Relaxed structures from a DFT study of these cases:
- Cu (Fm-3m)
- pseudomorphic Cu on monolayer h-BN

They can include metastable forms and reference structures, such as a clean host or a free molecule. Learned potentials proposed many of the starting structures, and made any amorphous part.

Whole layers (BCuN), relaxed in r2SCAN+rVV10:
3
Lattice="2.4995 0 0 1.2497 2.1646 0 0 0 22" pbc="T T F"
B 2.265 0.135 1.602
N 1.015 0.857 1.595
Cu 1.719 1.894 4.863

Whole layers (BCuN), relaxed in r2SCAN+rVV10:
3
Lattice="2.4995 0 0 1.2497 2.1646 0 0 0 22" pbc="T T F"
B 0.206 0.118 1.541
N 1.455 0.84 1.534
Cu 1.463 0.845 4.725

Whole layers (BCuN), relaxed in PBEsol:
3
Lattice="2.5037 0 0 1.2518 2.1683 0 0 0 22.037" pbc="T T F"
B 0 0 1.592
N 1.252 0.723 1.582
Cu 1.252 0.723 4.78

Whole layers (BCuN), relaxed in rev-vdW-DF2:
3
Lattice="2.5093 0 0 1.2547 2.1731 0 0 0 22.0862" pbc="T T F"
B 0 0 1.575
N 1.255 0.724 1.569
Cu 1.255 0.724 4.827

Whole layers (BCu2N), relaxed in r2SCAN+rVV10:
4
Lattice="2.4995 0 0 1.2497 2.1646 0 0 0 22" pbc="T T F"
B 0.15 0.089 1.623
N 1.399 0.811 1.615
Cu 1.41 0.814 4.799
Cu 2.66 1.536 6.836

Whole layers (BCu2N), relaxed in r2SCAN+rVV10:
4
Lattice="2.4995 0 0 1.2497 2.1646 0 0 0 22" pbc="T T F"
B 2.301 0.115 1.566
N 1.051 0.836 1.559
Cu 1.683 1.915 4.898
Cu 1.683 0.472 6.939

Whole layers (BCu2N), relaxed in r2SCAN+rVV10:
4
Lattice="2.4995 0 0 1.2497 2.1646 0 0 0 22" pbc="T T F"
B 2.456 0.565 1.686
N 1.206 1.286 1.677
Cu 1.216 1.284 4.842
Cu 2.465 0.562 6.878

Whole layers (BCu2N), relaxed in r2SCAN+rVV10:
4
Lattice="2.4995 0 0 1.2497 2.1646 0 0 0 22" pbc="T T F"
B 2.429 0.041 1.59
N 1.179 0.762 1.584
Cu 1.867 1.808 4.934
Cu 3.117 1.086 6.975

Whole layers (BCu2N), relaxed in PBEsol:
4
Lattice="2.5037 0 0 1.2518 2.1683 0 0 0 22.037" pbc="T T F"
B 2.496 0.004 1.596
N 1.244 0.727 1.586
Cu 1.257 0.72 4.779
Cu 2.51 1.442 6.816

Whole layers (BCu2N), relaxed in rev-vdW-DF2:
4
Lattice="2.5093 0 0 1.2547 2.1731 0 0 0 22.0862" pbc="T T F"
N 1.247 0.73 1.547
B 2.502 0.006 1.554
Cu 1.26 0.72 4.804
Cu 2.515 1.444 6.905

Whole layers (BCu3N), relaxed in r2SCAN+rVV10:
5
Lattice="2.4995 0 0 1.2497 2.1646 0 0 0 22" pbc="T T F"
B 2.483 0.007 1.6
N 1.234 0.729 1.591
Cu 1.257 0.719 4.761
Cu 2.508 1.44 6.804
Cu 1.259 0.718 8.849

Whole layers (BCu3N), relaxed in r2SCAN+rVV10:
5
Lattice="2.4995 0 0 1.2497 2.1646 0 0 0 22" pbc="T T F"
B 2.246 0.146 1.57
N 0.997 0.868 1.563
Cu 1.719 1.894 4.898
Cu 1.719 0.451 6.937
Cu 2.969 1.172 8.975

Whole layers (BCu3N), relaxed in r2SCAN+rVV10:
5
Lattice="2.4995 0 0 1.2497 2.1646 0 0 0 22" pbc="T T F"
B 2.247 0.146 1.564
N 0.997 0.868 1.557
Cu 1.719 1.894 4.897
Cu 1.719 0.451 6.94
Cu 1.719 1.894 8.984

Whole layers (BCu3N), relaxed in r2SCAN+rVV10:
5
Lattice="2.4995 0 0 1.2497 2.1646 0 0 0 22" pbc="T T F"
N 0.805 0.258 1.696
B 3.305 1.702 1.705
Cu 0.805 0.255 4.849
Cu 2.055 0.977 6.886
Cu 3.305 1.698 8.926

Whole layers (BCu3N), relaxed in PBEsol:
5
Lattice="2.5037 0 0 1.2518 2.1683 0 0 0 22.037" pbc="T T F"
B 0.135 0.075 1.645
N 1.386 0.797 1.634
Cu 1.369 0.795 4.791
Cu 2.62 1.518 6.828
Cu 0.116 0.072 8.866

Whole layers (BCu3N), relaxed in rev-vdW-DF2:
5
Lattice="2.5093 0 0 1.2547 2.1731 0 0 0 22.0862" pbc="T T F"
B 0.126 0.074 1.584
N 1.38 0.798 1.577
Cu 1.378 0.797 4.803
Cu 2.632 1.522 6.885
Cu 0.123 0.073 8.968
